Relaxed point defects in SiC (R3m)

Each is one defect in a periodic cell, named by the atoms that it adds and removes. Nearby atoms may have rearranged, and its site needn't be the most stable one. Unless it was free, the lattice is the bulk crystal's, which may come from another functional.

One interstitial Na atom (C81NaSi81, charge +1), loosely relaxed in r2SCAN:
163
Lattice="-9.2342 0 0 -4.6171 -7.997 0 0 -1.7771 22.6681" pbc="T T T"
Si -10.779 -7.991 0.035
Si -7.688 -7.991 0.035
Si -4.616 -7.995 0.045
Si -12.311 -5.338 0.036
Si -9.233 -5.329 0.024
Si -6.155 -5.337 0.036
Si -10.765 -2.66 0.036
Si -7.701 -2.659 0.036
Si -4.616 -2.664 0.03
C -10.776 -7.997 1.912
C -7.696 -7.997 1.911
C -4.619 -7.999 1.92
C -9.236 -5.333 1.905
C -6.158 -5.335 1.913
C -3.079 -5.335 1.912
C -7.698 -2.666 1.913
C -4.618 -2.667 1.907
C -1.539 -2.666 1.912
Si -12.316 -7.112 2.549
Si -9.238 -7.111 2.543
Si -6.16 -7.112 2.549
Si -10.776 -4.447 2.543
Si -7.7 -4.447 2.543
Si -4.621 -4.446 2.543
Si -9.238 -1.78 2.549
Si -6.16 -1.78 2.543
Si -3.082 -1.78 2.543
C -12.318 -7.114 4.435
C -9.24 -7.114 4.431
C -6.162 -7.114 4.434
C -10.778 -4.449 4.431
C -7.701 -4.449 4.431
C -4.623 -4.449 4.43
C -9.24 -1.783 4.435
C -6.162 -1.783 4.431
C -3.084 -1.783 4.431
Si -10.776 -8 5.055
Si -7.698 -8 5.054
Si -4.62 -8 5.056
Si -9.237 -5.334 5.055
Si -6.159 -5.334 5.055
Si -3.081 -5.334 5.054
Si -7.698 -2.669 5.055
Si -4.62 -2.669 5.053
Si -1.542 -2.669 5.055
C -10.773 -7.997 6.939
C -7.695 -7.997 6.939
C -4.617 -7.997 6.94
C -9.234 -5.331 6.939
C -6.156 -5.331 6.939
C -3.078 -5.331 6.938
C -7.695 -2.665 6.939
C -4.617 -2.665 6.937
C -1.538 -2.665 6.939
Si -10.77 -6.217 7.565
Si -7.692 -6.217 7.565
Si -4.614 -6.217 7.564
Si -9.231 -3.552 7.566
Si -6.153 -3.551 7.563
Si -3.076 -3.551 7.563
Si -7.692 -0.886 7.566
Si -4.614 -0.886 7.565
Si -1.536 -0.886 7.565
C -10.767 -6.213 9.46
C -7.689 -6.213 9.46
C -4.61 -6.211 9.457
C -9.227 -3.548 9.46
C -6.148 -3.548 9.457
C -3.072 -3.548 9.457
C -7.688 -0.881 9.46
C -4.61 -0.882 9.46
C -1.533 -0.882 9.46
Si -10.769 -7.992 10.075
Si -7.692 -7.992 10.075
Si -4.613 -7.99 10.071
Si -9.231 -5.328 10.075
Si -6.152 -5.327 10.074
Si -3.075 -5.326 10.074
Si -7.689 -2.663 10.071
Si -4.613 -2.662 10.073
Si -1.537 -2.663 10.071
C -10.771 -7.994 11.968
C -7.695 -7.994 11.968
C -4.616 -7.992 11.961
C -9.232 -5.331 11.968
C -6.155 -5.329 11.967
C -3.076 -5.329 11.967
C -7.692 -2.665 11.961
C -4.615 -2.663 11.966
C -1.539 -2.665 11.962
Si -12.312 -7.108 12.585
Si -9.235 -7.109 12.594
Si -6.158 -7.108 12.585
Si -10.773 -4.444 12.585
Si -7.696 -4.444 12.586
Si -4.618 -4.442 12.588
Si -9.235 -1.777 12.565
Si -6.156 -1.776 12.585
Si -3.08 -1.776 12.585
C -12.316 -7.115 14.488
C -9.238 -7.112 14.498
C -6.159 -7.115 14.488
C -10.774 -4.446 14.489
C -7.701 -4.445 14.489
C -4.621 -4.446 14.491
C -9.238 -1.781 14.451
C -6.163 -1.779 14.488
C -3.079 -1.779 14.489
Si -10.774 -7.998 15.111
Si -7.695 -7.998 15.11
Si -4.617 -8.014 15.068
Si -9.234 -5.332 15.111
Si -6.158 -5.333 15.099
Si -3.077 -5.334 15.097
Si -7.709 -2.659 15.069
Si -4.618 -2.663 15.097
Si -1.527 -2.66 15.069
C -4.614 -8.058 16.961
C -10.774 -7.997 17.01
C -7.689 -7.997 17.01
C -9.231 -5.325 17.01
C -6.159 -5.332 17.002
C -3.069 -5.334 17
C -4.615 -2.654 17
C -7.746 -2.632 16.962
C -1.486 -2.634 16.963
Si -12.305 -8.88 17.641
Si -9.228 -8.874 17.644
Si -6.152 -8.881 17.641
Si -4.609 -6.364 17.558
Si -10.761 -6.218 17.644
Si -7.695 -6.219 17.645
Si -9.23 -3.551 17.64
Si -6.276 -3.474 17.558
Si -2.95 -3.478 17.558
Na -4.613 -4.439 18.574
C -12.305 -8.878 19.536
C -9.226 -8.859 19.542
C -6.145 -8.879 19.536
C -10.749 -6.219 19.542
C -7.7 -6.219 19.543
C -9.226 -3.542 19.536
C -4.606 -6.274 19.557
C -6.199 -3.512 19.556
C -3.022 -3.518 19.554
Si -10.769 -7.991 20.177
Si -7.687 -7.991 20.176
Si -4.611 -8.017 20.193
Si -6.204 -5.357 20.222
Si -3.017 -5.359 20.222
Si -9.228 -5.323 20.176
Si -7.711 -2.647 20.193
Si -4.613 -2.595 20.221
Si -1.513 -2.648 20.192
C -10.771 -7.993 22.06
C -7.689 -7.993 22.059
C -4.613 -8.001 22.072
C -9.23 -5.325 22.06
C -6.157 -5.33 22.08
C -3.069 -5.33 22.08
C -7.698 -2.658 22.072
C -4.614 -2.655 22.079
C -1.53 -2.658 22.072

One interstitial Na atom (C81NaSi81, charge -1), loosely relaxed in r2SCAN:
163
Lattice="-9.2342 0 0 -4.6171 -7.997 0 0 -1.7771 22.6681" pbc="T T T"
Si -10.763 -7.985 0.012
Si -4.613 -7.988 0.012
Si -12.3 -5.321 -0.001
Si -7.692 -2.657 0.011
Si -4.605 -2.652 0.001
Si -1.548 -2.663 0.013
C -10.773 -8.004 1.916
C -4.623 -8.004 1.909
C -7.699 -7.938 1.875
C -9.179 -5.373 1.87
C -6.216 -5.373 1.861
C -3.084 -5.347 1.904
C -7.699 -2.678 1.909
C -4.63 -2.672 1.905
C -1.533 -2.667 1.909
Si -10.648 -4.52 2.422
Si -4.755 -4.533 2.445
Si -3.075 -1.649 2.421
Si -12.324 -7.131 2.536
Si -9.236 -7.121 2.527
Si -6.162 -7.125 2.536
Si -7.702 -4.456 2.536
Si -9.236 -1.789 2.538
Si -6.172 -1.794 2.538
Na -3.085 -3.58 3.461
C -12.324 -7.164 4.446
C -9.244 -7.147 4.439
C -6.17 -7.147 4.441
C -7.706 -4.486 4.441
C -9.232 -1.809 4.446
C -6.181 -1.808 4.448
C -10.739 -4.514 4.458
C -4.672 -4.508 4.46
C -3.093 -1.757 4.463
Si -10.78 -8.029 5.065
Si -7.702 -8.007 5.082
Si -4.627 -8.029 5.066
Si -9.223 -5.375 5.08
Si -6.183 -5.375 5.084
Si -3.085 -5.426 5.111
Si -7.704 -2.701 5.067
Si -4.677 -2.665 5.114
Si -1.496 -2.667 5.112
C -10.772 -8.007 6.963
C -7.697 -8.002 6.974
C -4.619 -8.008 6.963
C -9.229 -5.347 6.973
C -6.162 -5.346 6.976
C -3.079 -5.348 6.983
C -7.696 -2.681 6.964
C -4.623 -2.674 6.985
C -1.536 -2.675 6.982
Si -10.764 -6.231 7.601
Si -7.694 -6.229 7.607
Si -4.621 -6.232 7.601
Si -9.227 -3.567 7.599
Si -6.16 -3.565 7.602
Si -3.076 -3.562 7.598
Si -7.693 -0.897 7.588
Si -4.615 -0.888 7.603
Si -1.538 -0.889 7.599
C -10.764 -6.215 9.493
C -7.687 -6.215 9.499
C -4.611 -6.216 9.494
C -9.225 -3.551 9.492
C -6.15 -3.551 9.495
C -3.071 -3.549 9.491
C -7.687 -0.884 9.486
C -4.609 -0.882 9.495
C -1.531 -0.882 9.493
Si -10.769 -7.994 10.113
Si -7.69 -7.994 10.116
Si -4.61 -7.995 10.112
Si -9.229 -5.33 10.117
Si -6.152 -5.329 10.117
Si -3.072 -5.329 10.111
Si -7.69 -2.662 10.113
Si -4.613 -2.662 10.112
Si -1.533 -2.663 10.111
C -10.771 -7.995 11.998
C -7.692 -7.995 12
C -4.614 -7.995 11.997
C -9.231 -5.329 12
C -6.153 -5.329 12
C -3.076 -5.328 11.996
C -7.693 -2.663 11.998
C -4.615 -2.663 11.997
C -1.536 -2.664 11.996
Si -12.313 -7.107 12.628
Si -9.234 -7.107 12.629
Si -6.155 -7.108 12.63
Si -10.773 -4.441 12.628
Si -7.695 -4.441 12.631
Si -4.617 -4.442 12.629
Si -9.234 -1.776 12.629
Si -6.157 -1.776 12.63
Si -3.077 -1.776 12.628
C -12.315 -7.105 14.516
C -9.238 -7.105 14.517
C -6.16 -7.106 14.518
C -10.777 -4.44 14.515
C -7.698 -4.44 14.519
C -4.62 -4.44 14.517
C -9.238 -1.774 14.517
C -6.16 -1.775 14.518
C -3.082 -1.775 14.516
Si -10.774 -7.991 15.146
Si -7.696 -7.991 15.144
Si -4.617 -7.991 15.144
Si -9.236 -5.325 15.144
Si -6.155 -5.326 15.145
Si -3.078 -5.325 15.146
Si -7.696 -2.66 15.146
Si -4.617 -2.66 15.146
Si -1.54 -2.66 15.143
C -10.769 -7.983 17.024
C -7.692 -7.983 17.021
C -4.612 -7.984 17.022
C -9.231 -5.317 17.021
C -6.152 -5.317 17.023
C -3.073 -5.317 17.025
C -7.691 -2.652 17.025
C -4.613 -2.653 17.024
C -1.536 -2.653 17.021
Si -12.306 -8.869 17.663
Si -9.228 -8.869 17.66
Si -6.148 -8.87 17.658
Si -10.765 -6.203 17.664
Si -7.689 -6.201 17.659
Si -4.61 -6.203 17.662
Si -9.228 -3.537 17.663
Si -6.15 -3.537 17.664
Si -3.07 -3.537 17.664
C -12.302 -8.863 19.545
C -9.22 -8.861 19.541
C -6.143 -8.862 19.539
C -10.757 -6.195 19.548
C -7.683 -6.194 19.54
C -4.607 -6.196 19.545
C -9.221 -3.529 19.547
C -6.146 -3.53 19.546
C -3.063 -3.528 19.549
Si -10.769 -7.981 20.176
Si -7.681 -7.974 20.156
Si -4.608 -7.978 20.179
Si -9.219 -5.307 20.176
Si -6.148 -5.309 20.179
Si -3.073 -5.314 20.178
Si -7.686 -2.645 20.187
Si -4.614 -2.647 20.176
Si -1.523 -2.642 20.176
C -7.691 -7.986 22.022
C -10.767 -7.989 22.053
C -4.614 -7.985 22.06
C -9.226 -5.319 22.059
C -6.153 -5.318 22.061
C -3.075 -5.322 22.053
C -7.689 -2.652 22.069
C -4.615 -2.651 22.054
C -1.533 -2.65 22.058
Si -6.165 -7.108 22.641
Si -7.702 -9.759 22.657
Si -9.23 -7.114 22.654

One interstitial Na atom (C81NaSi81, atomic moments summing to 0.2 μB), loosely relaxed in r2SCAN:
163
Lattice="-9.2342 0 0 -4.6171 -7.997 0 0 -1.7771 22.6681" pbc="T T T"
Si -10.767 -7.99 0.012
Si -4.614 -7.992 0.012
Si -12.304 -5.327 0
Si -7.693 -2.661 0.012
Si -4.61 -2.657 0.001
Si -1.544 -2.665 0.008
C -10.772 -8.001 1.914
C -4.623 -8.001 1.911
C -7.698 -7.938 1.869
C -9.18 -5.37 1.866
C -6.214 -5.369 1.862
C -3.084 -5.345 1.905
C -7.698 -2.675 1.911
C -4.629 -2.669 1.904
C -1.533 -2.666 1.907
Si -10.649 -4.52 2.433
Si -4.751 -4.527 2.449
Si -3.077 -1.644 2.432
Si -12.321 -7.127 2.538
Si -9.236 -7.117 2.53
Si -6.161 -7.121 2.535
Si -7.701 -4.452 2.536
Si -9.235 -1.785 2.539
Si -6.17 -1.787 2.539
Na -3.084 -3.57 3.465
C -12.321 -7.147 4.444
C -9.241 -7.129 4.436
C -6.167 -7.129 4.438
C -7.703 -4.468 4.438
C -9.229 -1.791 4.445
C -6.18 -1.79 4.445
C -10.734 -4.497 4.456
C -4.671 -4.491 4.458
C -3.09 -1.739 4.458
Si -10.777 -8.014 5.069
Si -7.701 -7.992 5.085
Si -4.625 -8.014 5.069
Si -9.22 -5.361 5.084
Si -6.181 -5.361 5.087
Si -3.082 -5.412 5.116
Si -7.701 -2.686 5.07
Si -1.493 -2.653 5.114
Si -4.675 -2.649 5.116
C -10.772 -8.005 6.962
C -7.696 -7.998 6.972
C -4.619 -8.005 6.961
C -9.228 -5.344 6.972
C -6.161 -5.343 6.973
C -3.078 -5.346 6.981
C -7.695 -2.677 6.961
C -4.622 -2.671 6.982
C -1.535 -2.672 6.98
Si -10.764 -6.229 7.605
Si -7.692 -6.226 7.613
Si -4.62 -6.23 7.605
Si -9.226 -3.564 7.605
Si -6.16 -3.563 7.606
Si -3.075 -3.56 7.601
Si -7.693 -0.895 7.593
Si -4.615 -0.886 7.605
Si -1.537 -0.887 7.604
C -10.764 -6.218 9.493
C -7.688 -6.217 9.499
C -4.611 -6.219 9.493
C -9.225 -3.553 9.493
C -6.15 -3.553 9.494
C -3.071 -3.552 9.489
C -7.688 -0.887 9.486
C -4.61 -0.884 9.493
C -1.532 -0.885 9.492
Si -10.77 -7.997 10.116
Si -7.691 -7.996 10.12
Si -4.612 -7.998 10.116
Si -9.229 -5.331 10.12
Si -6.152 -5.332 10.12
Si -3.074 -5.332 10.115
Si -7.691 -2.664 10.117
Si -4.613 -2.665 10.115
Si -1.534 -2.665 10.115
C -10.772 -7.995 11.999
C -7.693 -7.996 12.001
C -4.615 -7.996 11.998
C -9.233 -5.33 12.001
C -6.154 -5.329 12.001
C -3.076 -5.329 11.997
C -7.693 -2.664 11.999
C -4.615 -2.664 11.998
C -1.537 -2.664 11.998
Si -12.313 -7.108 12.63
Si -9.235 -7.109 12.632
Si -6.156 -7.108 12.631
Si -10.774 -4.442 12.631
Si -7.695 -4.442 12.632
Si -4.617 -4.442 12.63
Si -9.235 -1.777 12.63
Si -6.157 -1.776 12.631
Si -3.079 -1.777 12.631
C -12.316 -7.108 14.518
C -9.238 -7.109 14.52
C -6.159 -7.108 14.519
C -10.777 -4.443 14.519
C -7.698 -4.443 14.521
C -4.62 -4.443 14.519
C -9.238 -1.777 14.519
C -6.16 -1.777 14.52
C -3.082 -1.778 14.519
Si -10.774 -7.994 15.143
Si -7.695 -7.994 15.142
Si -4.617 -7.994 15.142
Si -9.235 -5.328 15.142
Si -6.156 -5.328 15.143
Si -3.079 -5.328 15.143
Si -7.696 -2.662 15.144
Si -4.617 -2.663 15.143
Si -1.54 -2.663 15.142
C -10.77 -7.989 17.025
C -7.692 -7.989 17.024
C -4.613 -7.989 17.024
C -9.232 -5.322 17.024
C -6.152 -5.322 17.025
C -3.075 -5.323 17.026
C -7.692 -2.657 17.026
C -4.614 -2.658 17.025
C -1.536 -2.658 17.024
Si -12.307 -8.875 17.657
Si -9.229 -8.876 17.654
Si -6.148 -8.876 17.653
Si -10.767 -6.208 17.658
Si -7.689 -6.207 17.653
Si -4.612 -6.209 17.657
Si -9.228 -3.543 17.658
Si -6.151 -3.543 17.658
Si -3.072 -3.543 17.658
C -12.302 -8.87 19.547
C -9.224 -8.869 19.541
C -6.144 -8.87 19.54
C -10.76 -6.203 19.548
C -7.685 -6.201 19.541
C -4.608 -6.204 19.547
C -9.223 -3.537 19.548
C -6.147 -3.537 19.548
C -3.066 -3.536 19.549
Si -7.685 -7.982 20.147
Si -10.768 -7.987 20.169
Si -4.609 -7.985 20.171
Si -9.223 -5.315 20.169
Si -6.15 -5.316 20.171
Si -3.073 -5.32 20.172
Si -7.688 -2.652 20.178
Si -4.613 -2.653 20.169
Si -1.527 -2.651 20.169
C -7.691 -7.989 22.021
C -10.767 -7.992 22.055
C -4.614 -7.989 22.059
C -9.226 -5.323 22.058
C -6.154 -5.323 22.06
C -3.075 -5.325 22.057
C -7.69 -2.656 22.068
C -4.615 -2.655 22.056
C -1.533 -2.655 22.058
Si -7.699 -9.76 22.649
Si -9.226 -7.116 22.648
Si -6.166 -7.111 22.64

Co in place of one Si atom (C81CoSi80, charge -1, atomic moments summing to 1.7 μB), loosely relaxed in r2SCAN:
162
Lattice="-9.2342 0 0 -4.6171 -7.997 0 0 -1.7771 22.6681" pbc="T T T"
Si -10.77 -7.995 0.016
Si -7.692 -7.995 0.017
Si -4.615 -7.995 0.016
Si -9.232 -5.33 0.013
Si -6.153 -5.33 0.015
Si -3.076 -5.329 0.015
Si -7.692 -2.664 0.013
Si -4.615 -2.664 0.015
Si -1.538 -2.663 0.013
C -10.771 -7.999 1.899
C -7.693 -7.997 1.901
C -4.617 -7.998 1.897
C -9.234 -5.334 1.894
C -6.156 -5.332 1.897
C -3.078 -5.333 1.896
C -7.693 -2.666 1.893
C -4.617 -2.665 1.898
C -1.541 -2.666 1.893
Si -12.314 -7.113 2.535
Si -9.235 -7.111 2.538
Si -6.155 -7.11 2.542
Si -10.773 -4.444 2.529
Si -7.698 -4.444 2.532
Si -4.62 -4.444 2.534
Si -9.236 -1.783 2.531
Si -6.159 -1.781 2.537
Si -3.079 -1.779 2.537
C -12.311 -7.116 4.418
C -9.234 -7.114 4.428
C -6.152 -7.11 4.43
C -10.77 -4.444 4.41
C -7.703 -4.445 4.413
C -4.62 -4.442 4.417
C -9.237 -1.789 4.411
C -6.16 -1.782 4.427
C -3.081 -1.779 4.428
Si -3.079 -5.334 5.04
Si -10.774 -7.999 5.058
Si -7.686 -7.994 5.061
Si -4.608 -8.003 5.069
Si -9.233 -5.33 5.05
Si -6.152 -5.325 5.065
Si -7.7 -2.67 5.06
Si -4.617 -2.668 5.058
Si -1.536 -2.668 5.052
C -4.582 -8.064 6.918
C -10.768 -8.005 6.943
C -7.683 -7.992 6.947
C -9.236 -5.33 6.939
C -6.188 -5.265 6.918
C -3.047 -5.308 6.893
C -7.694 -2.665 6.944
C -4.62 -2.656 6.943
C -1.539 -2.669 6.94
Si -10.786 -6.231 7.574
Si -7.67 -6.21 7.58
Co -4.619 -6.221 7.573
Si -6.16 -3.55 7.573
Si -3.091 -3.557 7.572
Si -9.228 -3.549 7.571
Si -7.7 -0.892 7.571
Si -4.606 -0.882 7.573
Si -1.513 -0.876 7.576
C -10.777 -6.216 9.471
C -7.692 -6.212 9.476
C -9.232 -3.551 9.471
C -3.078 -3.555 9.47
C -6.156 -3.549 9.476
C -7.692 -0.889 9.474
C -4.611 -0.883 9.472
C -1.533 -0.888 9.475
C -4.627 -6.224 9.563
Si -10.778 -7.997 10.088
Si -7.689 -7.994 10.089
Si -4.615 -7.982 10.095
Si -9.238 -5.332 10.087
Si -6.142 -5.335 10.098
Si -3.102 -5.343 10.091
Si -7.694 -2.664 10.091
Si -4.619 -2.668 10.088
Si -1.542 -2.667 10.087
C -10.776 -8 11.986
C -7.698 -7.999 11.985
C -4.62 -8.012 12.002
C -9.239 -5.333 11.986
C -6.17 -5.327 12.004
C -3.077 -5.331 11.998
C -7.701 -2.67 11.989
C -4.62 -2.668 11.985
C -1.543 -2.671 11.985
Si -12.321 -7.114 12.611
Si -9.24 -7.113 12.609
Si -6.159 -7.112 12.612
Si -10.779 -4.448 12.614
Si -7.704 -4.447 12.617
Si -4.625 -4.45 12.612
Si -9.241 -1.784 12.616
Si -6.163 -1.783 12.609
Si -3.083 -1.782 12.609
C -12.32 -7.117 14.514
C -9.242 -7.117 14.511
C -6.165 -7.117 14.514
C -10.78 -4.451 14.516
C -7.707 -4.45 14.518
C -4.625 -4.45 14.515
C -9.243 -1.789 14.516
C -6.165 -1.786 14.511
C -3.086 -1.786 14.511
Si -10.778 -8.003 15.129
Si -7.7 -8.003 15.129
Si -4.623 -8.004 15.128
Si -9.24 -5.337 15.132
Si -6.162 -5.337 15.129
Si -3.083 -5.337 15.129
Si -7.701 -2.672 15.132
Si -4.622 -2.671 15.129
Si -1.544 -2.672 15.132
C -10.773 -7.999 17.021
C -7.696 -7.999 17.021
C -4.617 -7.999 17.021
C -9.235 -5.333 17.024
C -6.157 -5.332 17.021
C -3.078 -5.333 17.021
C -7.695 -2.667 17.024
C -4.617 -2.666 17.021
C -1.54 -2.667 17.023
Si -12.31 -8.884 17.649
Si -6.154 -8.884 17.649
Si -10.771 -6.219 17.65
Si -7.692 -6.219 17.65
Si -4.615 -6.219 17.648
Si -6.153 -3.553 17.65
Si -3.076 -3.553 17.65
Si -9.232 -8.884 17.65
Si -9.232 -3.553 17.65
C -12.304 -8.878 19.544
C -9.226 -8.878 19.545
C -6.148 -8.878 19.543
C -10.765 -6.213 19.544
C -7.687 -6.213 19.544
C -4.609 -6.213 19.542
C -9.226 -3.546 19.545
C -6.147 -3.546 19.545
C -3.07 -3.546 19.544
Si -10.768 -7.992 20.169
Si -7.689 -7.992 20.168
Si -4.611 -7.991 20.167
Si -9.228 -5.326 20.168
Si -6.149 -5.326 20.167
Si -3.073 -5.326 20.167
Si -7.689 -2.66 20.168
Si -4.611 -2.66 20.17
Si -1.533 -2.66 20.168
C -10.769 -7.993 22.054
C -7.69 -7.993 22.054
C -4.612 -7.993 22.053
C -9.23 -5.327 22.053
C -6.151 -5.327 22.053
C -3.074 -5.327 22.052
C -7.69 -2.661 22.054
C -4.612 -2.661 22.055
C -1.534 -2.661 22.053

Co in place of one Si atom (C81CoSi80, charge +1), relaxed in r2SCAN:
162
Lattice="-9.2342 0 0 -4.6171 -7.997 0 0 -1.7771 22.6681" pbc="T T T"
Si -10.766 -7.965 0.038
Si -7.704 -7.966 0.04
Si -12.284 -5.339 0.035
Si -9.227 -5.326 0.02
Si -6.17 -5.329 0.03
Si -10.754 -2.688 0.039
Si -7.7 -2.679 0.031
Si -4.617 -2.667 0.025
Co -0.006 -0.005 0.012
C -10.767 -7.996 1.911
C -7.701 -7.996 1.911
C -4.616 -7.997 1.898
C -9.232 -5.33 1.906
C -6.156 -5.328 1.907
C -3.074 -5.328 1.91
C -7.691 -2.668 1.908
C -4.615 -2.664 1.906
C -1.54 -2.672 1.911
Si -12.295 -7.099 2.535
Si -6.176 -7.099 2.533
Si -7.697 -4.445 2.548
Si -4.618 -4.441 2.545
Si -9.235 -1.802 2.533
Si -6.154 -1.78 2.546
Si -3.08 -1.78 2.545
Si -9.236 -7.105 2.553
Si -10.77 -4.448 2.552
C -12.318 -7.113 4.427
C -9.238 -7.111 4.436
C -6.155 -7.113 4.426
C -10.775 -4.448 4.436
C -7.698 -4.446 4.433
C -4.62 -4.446 4.431
C -9.236 -1.776 4.427
C -6.158 -1.781 4.432
C -3.081 -1.781 4.431
Si -10.773 -8 5.062
Si -7.696 -7.999 5.06
Si -4.616 -7.997 5.062
Si -9.233 -5.332 5.067
Si -6.155 -5.33 5.062
Si -3.08 -5.33 5.062
Si -7.692 -2.667 5.062
Si -4.616 -2.666 5.062
Si -1.541 -2.667 5.06
C -10.771 -7.995 6.944
C -7.691 -7.994 6.942
C -4.615 -7.995 6.943
C -9.231 -5.329 6.947
C -6.153 -5.33 6.943
C -3.076 -5.33 6.944
C -7.693 -2.663 6.944
C -4.614 -2.664 6.944
C -1.535 -2.663 6.942
Si -10.768 -6.216 7.579
Si -7.69 -6.216 7.579
Si -4.612 -6.216 7.579
Si -6.151 -3.55 7.579
Si -9.229 -3.55 7.579
Si -3.072 -3.55 7.578
Si -7.69 -0.884 7.578
Si -4.611 -0.884 7.578
Si -1.534 -0.885 7.578
C -10.765 -6.213 9.47
C -7.686 -6.213 9.47
C -4.609 -6.213 9.47
C -9.226 -3.546 9.47
C -6.148 -3.547 9.47
C -3.069 -3.547 9.469
C -7.687 -0.882 9.469
C -4.608 -0.881 9.469
C -1.531 -0.882 9.47
Si -10.768 -7.993 10.092
Si -7.689 -7.993 10.094
Si -4.612 -7.993 10.093
Si -9.229 -5.327 10.093
Si -6.151 -5.327 10.094
Si -3.073 -5.327 10.093
Si -7.69 -2.661 10.094
Si -4.611 -2.661 10.093
Si -1.533 -2.661 10.094
C -10.771 -7.996 11.98
C -7.693 -7.997 11.982
C -4.615 -7.996 11.981
C -9.233 -5.33 11.981
C -6.154 -5.33 11.982
C -3.076 -5.33 11.981
C -7.693 -2.665 11.982
C -4.615 -2.665 11.982
C -1.538 -2.665 11.983
Si -12.313 -7.11 12.607
Si -9.235 -7.11 12.607
Si -6.157 -7.11 12.608
Si -10.774 -4.445 12.609
Si -7.696 -4.445 12.609
Si -4.618 -4.445 12.61
Si -9.235 -1.779 12.609
Si -6.157 -1.778 12.608
Si -3.079 -1.779 12.61
C -12.316 -7.114 14.505
C -9.239 -7.113 14.504
C -6.161 -7.113 14.507
C -10.778 -4.448 14.508
C -7.7 -4.448 14.507
C -4.621 -4.447 14.509
C -9.239 -1.782 14.507
C -6.161 -1.782 14.506
C -3.083 -1.782 14.509
Si -10.774 -7.999 15.122
Si -7.698 -7.999 15.123
Si -4.619 -7.999 15.121
Si -9.236 -5.335 15.123
Si -6.158 -5.334 15.124
Si -3.08 -5.335 15.123
Si -7.696 -2.668 15.122
Si -4.62 -2.668 15.124
Si -1.541 -2.668 15.123
C -10.77 -7.996 17.016
C -7.695 -7.996 17.017
C -4.616 -7.997 17.016
C -9.233 -5.332 17.017
C -6.155 -5.331 17.021
C -3.077 -5.331 17.022
C -7.694 -2.665 17.017
C -4.616 -2.665 17.023
C -1.538 -2.665 17.019
Si -12.305 -8.881 17.633
Si -9.23 -8.881 17.642
Si -6.154 -8.881 17.634
Si -10.768 -6.218 17.641
Si -7.692 -6.217 17.642
Si -4.614 -6.219 17.64
Si -9.23 -3.554 17.634
Si -6.154 -3.551 17.641
Si -3.074 -3.552 17.64
C -12.299 -8.875 19.535
C -9.225 -8.876 19.545
C -6.15 -8.877 19.537
C -10.763 -6.212 19.544
C -7.686 -6.212 19.545
C -9.225 -3.548 19.538
C -3.069 -3.547 19.55
C -4.609 -6.213 19.553
C -6.148 -3.547 19.553
Si -4.608 -8.008 20.14
Si -1.523 -2.655 20.137
Si -7.701 -2.65 20.14
Si -10.764 -7.989 20.161
Si -7.69 -7.99 20.161
Si -9.227 -5.328 20.161
Si -6.153 -5.328 20.168
Si -3.068 -5.329 20.161
Si -4.611 -2.655 20.161
C -10.759 -7.986 22.057
C -7.692 -7.988 22.057
C -4.609 -7.995 22.055
C -9.227 -5.329 22.057
C -6.15 -5.327 22.058
C -3.078 -5.328 22.055
C -7.688 -2.658 22.056
C -4.615 -2.666 22.056
C -1.543 -2.666 22.055
